Relaxed structures: C2/m Lu2Si2O7(110) on Fdd2 Sr3P4(100)

4 cells of Lu2Si2O7(110) on 2 of Sr3P4(100), with [001] along [011]; the film is strained by +2.5% and −3.7% in the plane and +0.6% along its normal. The learned potential PET-MAD placed the film on the substrate, for up to three pairs of terminations. DFT then relaxed up to 6 Å on each side of the interface, with the rest of the substrate held and the rest of the film rigid, and the same atoms of each slab alone.

The interface (32 Lu, 112 O, 56 P, 32 Si and 42 Sr atoms), relaxed in r2SCAN+rVV10:
274
Lattice="-2.9185 8.6779 0 -11.6741 0 0 0 0 60.48" pbc="T T F"
P -9.071 7.118 7.059
P -3.234 7.118 7.059
P -6.327 0.241 8.201
P -0.49 0.241 8.201
Sr -12.16 8.123 8.333
Sr -6.323 8.123 8.333
Sr -12.053 2.856 9.278
Sr -6.216 2.856 9.278
Sr -9.054 6.004 9.68
Sr -3.217 6.004 9.68
P -11.488 0.192 10.444
P -5.651 0.192 10.444
P -11.879 5.669 10.426
P -6.042 5.669 10.426
P -9.794 1.604 10.86
P -3.956 1.604 10.86
P -7.374 4.357 11.629
P -1.537 4.357 11.629
Sr -7.295 1.399 12.681
Sr -1.458 1.399 12.681
Sr -10.259 4.29 12.736
Sr -4.421 4.29 12.736
Sr -13.067 7.356 12.748
Sr -7.23 7.356 12.748
P -7.306 4.319 13.862
P -1.469 4.319 13.862
P -10.27 7.342 14.02
P -4.433 7.342 14.02
P -11.73 3.003 14.97
P -5.892 3.003 14.97
P -11.684 8.658 15.128
P -5.846 8.658 15.128
Sr -8.748 2.921 16.246
Sr -2.911 2.921 16.246
Sr -5.859 0 16.279
Sr -0.022 0 16.279
Sr -11.666 5.757 16.311
Sr -5.829 5.757 16.311
P -8.765 0.02 17.43
P -2.928 0.02 17.43
P -8.811 5.675 17.587
P -2.974 5.675 17.587
P -7.352 1.336 18.538
P -1.515 1.336 18.538
P -10.224 4.359 18.695
P -4.387 4.359 18.695
Sr -10.207 1.418 19.814
Sr -4.37 1.418 19.814
Sr -7.318 4.339 19.846
Sr -1.481 4.339 19.846
Sr -10.207 7.26 19.879
Sr -4.37 7.26 19.879
P -10.224 4.319 20.998
P -4.387 4.319 20.998
P -13.189 7.342 21.155
P -7.352 7.342 21.155
P -8.811 3.003 22.106
P -2.974 3.003 22.106
P -8.765 8.658 22.263
P -2.928 8.658 22.263
Sr -8.777 0 23.414
Sr -2.94 0 23.414
Sr -11.666 2.921 23.382
Sr -5.829 2.921 23.382
Sr -8.748 5.757 23.447
Sr -2.911 5.757 23.447
P -5.846 0.02 24.566
P -0.009 0.02 24.566
P -11.729 5.675 24.723
P -5.892 5.675 24.723
P -10.27 1.336 25.674
P -4.433 1.336 25.674
P -7.306 4.359 25.831
P -1.469 4.359 25.831
Sr -7.308 1.4 26.919
Sr -1.367 1.395 26.861
Sr -10.276 4.296 27.023
Sr -4.42 4.454 26.962
Sr -13.065 7.254 27.011
Sr -7.509 7.21 27.145
P -1.564 4.317 28.077
P -7.352 4.184 28.165
P -5.873 2.839 29.019
P -3.612 6.67 29.048
P -5.309 8.07 29.029
P -10.125 6.811 29.098
P -11.573 8.572 29.16
P -11.896 3.034 29.262
Sr -3.156 2.315 29.64
Sr -12.782 6.128 30.585
Sr -5.866 5.267 30.726
Sr -9.513 4.098 30.806
P -6.353 8.2 30.942
P -9.094 0.992 31.017
Sr -6.218 0.055 31.203
Sr -0.374 0.491 31.299
P -7.693 2.366 32.04
P -2.975 1.349 32.237
O -12.756 6.42 33.087
O -6.05 4.686 33.182
O -3.65 7.377 33.194
O -11.359 2.077 33.265
O -8.832 5.309 33.263
O -7.945 8.205 33.394
O -2.21 3.354 33.719
Lu -9.405 1.149 33.813
Lu -4.356 3.313 33.803
Lu -5.815 7.726 33.757
Lu -10.754 6.112 33.951
Si -13.996 6.956 34.042
O -10.459 8.444 33.977
Si -7.434 4.967 34.082
Si -12.409 2.907 34.217
Si -6.017 0.269 34.398
O -5.521 1.812 34.715
O -11.594 4.247 34.757
O -13.342 8.215 34.88
O -6.896 6.239 34.973
O -7.722 3.804 35.198
O -2.746 5.874 35.177
O -0.906 2.014 35.621
O -5.476 8.445 35.701
O -9.281 1.797 35.81
O -4.287 3.909 35.834
O -8.767 8.414 35.944
O -10.515 6.25 35.959
Si -1.768 0.939 36.524
Si -8.403 3.012 36.458
Si -3.365 5.106 36.477
Si -9.763 7.419 36.79
Lu -5.077 2.19 36.94
Lu -11.573 4.439 36.945
Lu -10.171 0.137 36.994
Lu -6.494 6.684 37.02
O -2.917 1.764 37.333
O -9.434 3.965 37.279
O -4.362 6.116 37.29
O -7.197 2.417 37.386
O -2.091 4.569 37.353
O -10.965 8.297 37.409
O -0.622 0.259 37.477
O -8.603 6.811 37.733
O -5.372 0.714 38.545
O -11.939 2.883 38.545
O -6.831 5.053 38.545
O -13.398 7.222 38.545
O -9.601 1.495 38.616
O -4.494 3.665 38.616
O -11.06 5.834 38.616
O -5.953 8.004 38.616
Lu -7.507 0.884 39.017
Lu -2.4 3.053 39.017
Lu -8.966 5.223 39.017
Lu -3.859 7.392 39.017
Si -4.102 0.219 39.448
Si -10.669 2.388 39.448
Si -5.561 4.557 39.448
Si -12.128 6.727 39.448
O -3.374 1.451 40.2
O -9.941 3.62 40.2
O -4.833 5.79 40.2
O -11.4 7.959 40.2
O -11.268 1.486 40.647
O -6.16 3.655 40.647
O -12.727 5.825 40.647
O -7.619 7.994 40.647
O -7.482 1.512 41.086
O -2.374 3.681 41.086
O -8.941 5.851 41.086
O -3.834 8.02 41.086
Si -11.866 0.576 41.841
Si -6.758 2.745 41.841
Si -13.325 4.915 41.841
Si -8.217 7.084 41.841
Lu -3.351 2.08 42.27
Lu -9.917 4.249 42.27
Lu -4.81 6.419 42.27
Lu -11.377 8.588 42.27
O -10.595 0.077 42.741
O -1.26 1.466 42.676
O -5.488 2.247 42.741
O -7.826 3.635 42.676
O -12.054 4.416 42.741
O -2.719 5.805 42.676
O -6.947 6.585 42.741
O -9.286 7.974 42.676
O -3.662 0.489 43.817
O -10.229 2.658 43.817
O -5.121 4.828 43.817
O -11.688 6.997 43.817
O -7.891 1.27 43.888
O -2.784 3.44 43.888
O -9.351 5.609 43.888
O -4.243 7.779 43.888
Lu -5.797 0.659 44.29
Lu -12.364 2.828 44.29
Lu -7.256 4.998 44.29
Lu -13.823 7.167 44.29
Si -8.959 2.163 44.721
Si -3.851 4.332 44.721
Si -10.418 6.502 44.721
Si -5.311 8.671 44.721
O -1.664 1.226 45.472
O -8.23 3.395 45.472
O -3.123 5.565 45.472
O -9.69 7.734 45.472
O -9.558 1.261 45.92
O -4.45 3.43 45.92
O -11.017 5.6 45.92
O -5.909 7.769 45.92
O -5.772 1.287 46.359
O -12.339 3.456 46.359
O -7.231 5.626 46.359
O -13.798 7.795 46.359
Si -10.156 0.351 47.113
Si -5.048 2.52 47.113
Si -11.615 4.69 47.113
Si -6.507 6.859 47.113
Lu -1.641 1.855 47.543
Lu -8.207 4.024 47.543
Lu -3.1 6.194 47.543
Lu -9.666 8.363 47.543
O -11.224 1.241 47.948
O -6.116 3.41 47.948
O -12.683 5.58 47.948
O -7.576 7.749 47.948
O -3.778 2.022 48.014
O -10.344 4.191 48.014
O -5.237 6.361 48.014
O -11.803 8.53 48.014
O -1.935 0.309 49.084
O -8.502 2.479 49.084
O -3.395 4.648 49.084
O -9.961 6.818 49.084
O -6.255 0.942 49.271
O -1.148 3.111 49.271
O -7.715 5.281 49.271
O -2.607 7.45 49.271
Lu -4.08 0.438 49.607
Lu -10.647 2.608 49.607
Lu -5.54 4.777 49.607
Lu -12.106 6.947 49.607
Si -7.324 1.887 50.047
Si -2.216 4.057 50.047
Si -8.783 6.226 50.047
Si -3.676 8.396 50.047
O -11.538 0.879 50.764
O -6.431 3.049 50.764
O -12.998 5.218 50.764
O -7.89 7.388 50.764
O -8.159 1.097 51.185
O -3.052 3.267 51.185
O -9.618 5.436 51.185
O -4.511 7.606 51.185
O -3.837 0.897 51.726
O -10.404 3.067 51.726
O -5.296 5.236 51.726
O -11.863 7.406 51.726
Si -8.347 0.085 52.48
Si -3.239 2.255 52.48
Si -9.806 4.424 52.48
Si -4.699 6.594 52.48
Lu -11.398 1.535 52.746
Lu -6.29 3.704 52.746
Lu -12.857 5.874 52.746
Lu -7.749 8.043 52.746
O -1.773 2.014 53.115
O -8.339 4.184 53.115
O -3.232 6.353 53.115
O -9.799 8.523 53.115
O -9.605 0.578 53.373
O -4.498 2.748 53.373
O -11.065 4.917 53.373
O -5.957 7.087 53.373

The strained slab of C2/m Lu2Si2O7(110) alone (32 Lu, 112 O and 32 Si atoms), relaxed in r2SCAN+rVV10:
176
Lattice="-2.9185 8.6779 0 -11.6741 0 0 0 0 33.6" pbc="T T F"
O -6.077 4.486 6.772
O -7.61 8.51 6.808
O -11.244 1.904 6.885
O -12.659 6.979 6.851
O -3.789 7.155 6.883
O -8.804 5.288 6.97
O -2.225 2.878 7.098
O -7.417 0.265 7.171
Lu -10.798 5.859 7.339
Lu -9.545 0.749 7.401
Lu -4.284 3.474 7.385
Lu -5.802 7.622 7.371
Si -7.392 4.879 7.649
Si -5.891 0.407 7.717
Si -12.395 2.704 7.695
Si -2.409 6.983 7.682
O -5.364 1.897 8.219
O -11.728 4.164 8.168
O -6.798 6.176 8.512
O -2.583 5.688 8.672
O -13.728 8.263 8.655
O -7.673 3.729 8.778
O -0.896 2.014 9.216
O -8.837 8.354 9.22
O -5.463 8.433 9.249
O -9.264 1.687 9.284
O -10.628 6.256 9.341
O -4.262 3.93 9.402
Si -8.426 2.922 9.964
Si -3.31 5.102 10.025
Si -1.771 0.928 10.09
Si -9.79 7.399 10.155
Lu -5.091 2.195 10.445
Lu -11.592 4.4 10.413
Lu -10.202 0.128 10.597
Lu -6.498 6.649 10.55
O -9.473 3.897 10.767
O -4.311 6.145 10.772
O -2.948 1.753 10.858
O -7.221 2.369 10.929
O -2.074 4.561 10.937
O -10.94 8.274 10.887
O -0.658 0.284 11.099
O -8.638 6.742 11.097
O -5.377 0.693 12.057
O -9.606 1.474 12.128
O -11.944 2.862 12.057
O -4.498 3.644 12.128
O -6.836 5.032 12.057
O -11.065 5.813 12.128
O -13.403 7.201 12.057
O -5.958 7.982 12.128
Lu -7.512 0.863 12.53
Lu -2.404 3.032 12.53
Lu -8.971 5.202 12.53
Lu -3.864 7.371 12.53
Si -4.107 0.197 12.96
Si -10.673 2.367 12.96
Si -5.566 4.536 12.96
Si -12.133 6.706 12.96
O -3.378 1.43 13.712
O -9.945 3.599 13.712
O -4.838 5.769 13.712
O -11.404 7.938 13.712
O -11.272 1.465 14.159
O -6.165 3.634 14.159
O -12.732 5.804 14.159
O -7.624 7.973 14.159
O -7.486 1.491 14.599
O -2.379 3.66 14.599
O -8.946 5.83 14.599
O -3.838 7.999 14.599
Si -0.196 0.555 15.353
Si -6.763 2.724 15.353
Si -1.655 4.894 15.353
Si -8.222 7.063 15.353
Lu -3.355 2.059 15.783
Lu -9.922 4.228 15.783
Lu -4.814 6.397 15.783
Lu -11.381 8.567 15.783
O -1.264 1.444 16.188
O -7.831 3.614 16.188
O -2.724 5.783 16.188
O -9.29 7.953 16.188
O -10.6 0.056 16.254
O -5.492 2.225 16.254
O -12.059 4.395 16.254
O -6.951 6.564 16.254
O -3.667 0.468 17.329
O -10.233 2.637 17.329
O -5.126 4.807 17.329
O -11.693 6.976 17.329
O -7.896 1.249 17.401
O -2.788 3.419 17.401
O -9.355 5.588 17.401
O -4.248 7.758 17.401
Lu -5.802 0.638 17.802
Lu -12.368 2.807 17.802
Lu -7.261 4.976 17.802
Lu -13.828 7.146 17.802
Si -8.963 2.142 18.233
Si -3.856 4.311 18.233
Si -10.423 6.481 18.233
Si -5.315 8.65 18.233
O -1.668 1.204 18.985
O -8.235 3.374 18.985
O -3.128 5.543 18.985
O -9.694 7.713 18.985
O -9.562 1.24 19.432
O -4.455 3.409 19.432
O -11.021 5.579 19.432
O -5.914 7.748 19.432
O -5.776 1.266 19.871
O -12.343 3.435 19.871
O -7.236 5.605 19.871
O -13.802 7.774 19.871
Si -10.16 0.33 20.626
Si -5.053 2.499 20.626
Si -11.62 4.669 20.626
Si -6.512 6.838 20.626
Lu -1.645 1.834 21.055
Lu -8.212 4.003 21.055
Lu -3.104 6.173 21.055
Lu -9.671 8.342 21.055
O -11.228 1.219 21.46
O -3.782 2.001 21.526
O -6.121 3.389 21.46
O -10.349 4.17 21.526
O -12.688 5.558 21.46
O -5.241 6.339 21.526
O -7.58 7.728 21.46
O -11.808 8.509 21.526
O -1.94 0.288 22.596
O -8.507 2.458 22.596
O -3.399 4.627 22.596
O -9.966 6.796 22.596
O -6.26 0.921 22.783
O -1.153 3.09 22.783
O -7.719 5.26 22.783
O -2.612 7.429 22.783
Lu -4.085 0.417 23.12
Lu -10.652 2.587 23.12
Lu -5.544 4.756 23.12
Lu -12.111 6.925 23.12
Si -7.329 1.866 23.559
Si -2.221 4.036 23.559
Si -8.788 6.205 23.559
Si -3.68 8.375 23.559
O -11.543 0.858 24.277
O -6.436 3.028 24.277
O -13.002 5.197 24.277
O -7.895 7.367 24.277
O -8.164 1.076 24.697
O -3.056 3.246 24.697
O -9.623 5.415 24.697
O -4.516 7.585 24.697
O -3.842 0.876 25.239
O -10.409 3.045 25.239
O -5.301 5.215 25.239
O -11.868 7.384 25.239
Si -8.351 0.064 25.992
Si -3.244 2.233 25.992
Si -9.81 4.403 25.992
Si -4.703 6.572 25.992
Lu -11.402 1.514 26.258
Lu -6.295 3.683 26.258
Lu -12.861 5.853 26.258
Lu -7.754 8.022 26.258
O -1.777 1.993 26.628
O -8.344 4.163 26.628
O -3.236 6.332 26.628
O -9.803 8.502 26.628
O -9.61 0.557 26.885
O -4.503 2.727 26.885
O -11.069 4.896 26.885
O -5.962 7.066 26.885
